Relaxed structures from a DFT study of interstitial C next to interstitial N in SiC (P63mc); 4H polytype

They can include metastable forms, forms that only their symmetry keeps from distorting, and reference structures, such as a clean host or a free molecule. Many lattices were held, and may come from another functional. Learned potentials proposed many of the starting structures, and made any amorphous part.

A supercell with the defect (81 C, 1 N and 80 Si atoms, net moment 1 μB), relaxed in HSE06:
162
Lattice="-6.1558 10.6622 0 7.6948 -2.6655 -10.0772 -12.3116 -5.3311 0" pbc="T T T"
Si -6.177 -0.016 -10.069
Si 6.141 -0.004 -10.075
Si -7.728 2.653 -10.076
Si -1.567 2.675 -10.076
Si 4.611 2.656 -10.072
Si 3.075 5.326 -10.075
Si -0.069 -5.313 -10.036
Si 1.499 -2.621 -10.036
Si -4.708 2.628 -9.96
C -3.076 -5.354 -8.21
C -6.158 -5.331 -8.182
C -7.693 -2.673 -8.179
C -4.607 -2.672 -8.192
C -1.513 -2.653 -8.227
C 4.616 -2.667 -8.194
C 1.541 -2.639 -8.163
C -9.236 -0.005 -8.184
C -6.167 -0.014 -8.182
C -3.073 0.007 -8.2
C -0.003 0.015 -8.198
C 3.077 0.001 -8.184
C -7.707 2.639 -8.195
C -10.778 2.666 -8.186
C -1.541 2.673 -8.187
C 1.538 2.667 -8.191
C -6.166 5.326 -8.175
C -0.002 5.332 -8.199
C -3.088 5.352 -8.2
C -4.661 2.643 -8.112
Si -4.621 -6.219 -7.556
Si -3.032 -3.566 -7.632
Si 0.011 -3.554 -7.567
Si -4.613 -0.884 -7.576
Si -1.534 -0.884 -7.574
Si 4.615 -0.89 -7.551
Si -9.245 1.771 -7.555
Si -3.081 1.776 -7.551
Si -0.005 1.785 -7.56
Si 3.076 1.775 -7.554
Si -7.679 4.412 -7.588
Si -4.617 4.444 -7.554
Si 1.533 4.442 -7.562
Si -1.549 4.454 -7.571
Si -3.078 7.115 -7.556
Si -0.004 7.108 -7.561
Si -6.153 -3.559 -7.547
Si -7.702 -0.899 -7.549
Si 1.534 -0.874 -7.549
Si -6.182 1.75 -7.521
C -2.965 -3.587 -5.787
C -7.685 -6.212 -5.651
C -9.232 -3.553 -5.658
C -10.773 -0.887 -5.665
C -7.701 -0.892 -5.654
C -4.6 -0.89 -5.684
C -1.525 -0.894 -5.678
C 1.539 -0.886 -5.659
C -12.303 1.784 -5.664
C -9.235 1.78 -5.659
C -3.066 1.768 -5.662
C 0.001 1.777 -5.667
C -7.617 4.388 -5.732
C -4.585 4.427 -5.665
C -1.528 4.444 -5.671
C -6.11 7.092 -5.679
C -3.059 7.107 -5.662
C -6.13 -3.542 -5.627
C -6.153 1.741 -5.639
C -10.75 4.459 -5.649
Si -4.492 -2.695 -5.206
Si -9.123 5.302 -5.172
Si -1.472 -2.676 -5.074
Si -6.112 5.313 -5.057
Si -6.141 -5.316 -4.997
Si -7.7 -2.656 -5.015
Si -12.307 0.007 -5.043
Si -9.239 0.006 -5.037
Si -6.152 -0.032 -5.031
Si -3.062 -0.007 -5.048
Si 0.003 0.003 -5.042
Si 3.073 0.002 -5.038
Si -4.608 2.647 -5.04
Si -13.84 2.668 -5.035
Si -10.768 2.682 -5.037
Si -7.679 2.65 -5.048
Si -1.535 2.668 -5.044
Si 1.532 2.669 -5.041
Si -3.058 5.327 -5.04
Si -4.589 7.994 -5.043
C -4.048 -2.888 -3.429
C -8.925 5.308 -3.337
C -10.832 -2.657 -3.154
C -12.306 0.014 -3.151
C -3.065 -0.004 -3.158
C -0.014 0.006 -3.154
C -7.682 2.681 -3.163
C -1.549 2.668 -3.154
C -6.041 5.307 -3.164
C -3.045 5.311 -3.151
C -7.519 7.994 -3.183
C -4.561 7.986 -3.154
C -9.314 -5.337 -3.15
C -7.845 -2.644 -3.129
C -9.257 0.029 -3.147
C -6.184 0.002 -3.141
C -13.856 2.641 -3.146
C -4.608 2.632 -3.149
C -10.782 2.72 -3.144
C -12.526 5.277 -3.106
C -9.898 6.339 -3.12
N -5.19 -2.738 -2.575
Si -2.867 -1.767 -2.56
Si -9.201 3.595 -2.557
Si -7.529 6.226 -2.551
Si -10.82 -4.432 -2.524
Si -7.846 -4.431 -2.498
Si -12.341 -1.764 -2.522
Si -9.334 -1.751 -2.517
Si -13.846 0.877 -2.519
Si -10.782 0.926 -2.521
Si -7.711 0.925 -2.526
Si -4.619 0.856 -2.509
Si -1.541 0.898 -2.522
Si -15.378 3.549 -2.52
Si -12.361 3.537 -2.493
Si -6.127 3.545 -2.526
Si -3.082 3.54 -2.52
Si -4.555 6.212 -2.522
Si -6.068 8.895 -2.527
Si -6.434 -1.67 -2.385
Si -11.32 6.257 -2.163
C -9.25 3.586 -0.651
C -7.705 6.215 -0.652
C -9.242 8.865 -0.668
C -10.795 -4.445 -0.631
C -12.335 -1.775 -0.626
C -9.286 -1.762 -0.624
C -13.861 0.881 -0.621
C -10.788 0.905 -0.628
C -7.714 0.927 -0.635
C -4.632 0.878 -0.616
C -1.551 0.885 -0.625
C -15.395 3.549 -0.625
C -12.342 3.549 -0.596
C -3.088 3.547 -0.622
C -6.156 3.556 -0.629
C -13.892 6.233 -0.596
C -4.614 6.217 -0.622
C -6.151 8.884 -0.627
C -6.288 -1.704 -0.518
C -10.888 6.181 -0.412
Si -10.804 -2.672 -0.011
Si -12.322 0.001 -0.005
Si -9.243 0.02 -0.023
Si -3.091 -0.015 -0.011
Si -0.013 -0.004 -0.001
Si -10.783 2.68 -0.011
Si -7.71 2.694 -0.014
Si -4.624 2.659 0.001
Si -6.162 5.329 -0.007
Si -10.843 8.032 -0.038
Si -7.702 7.99 -0.016
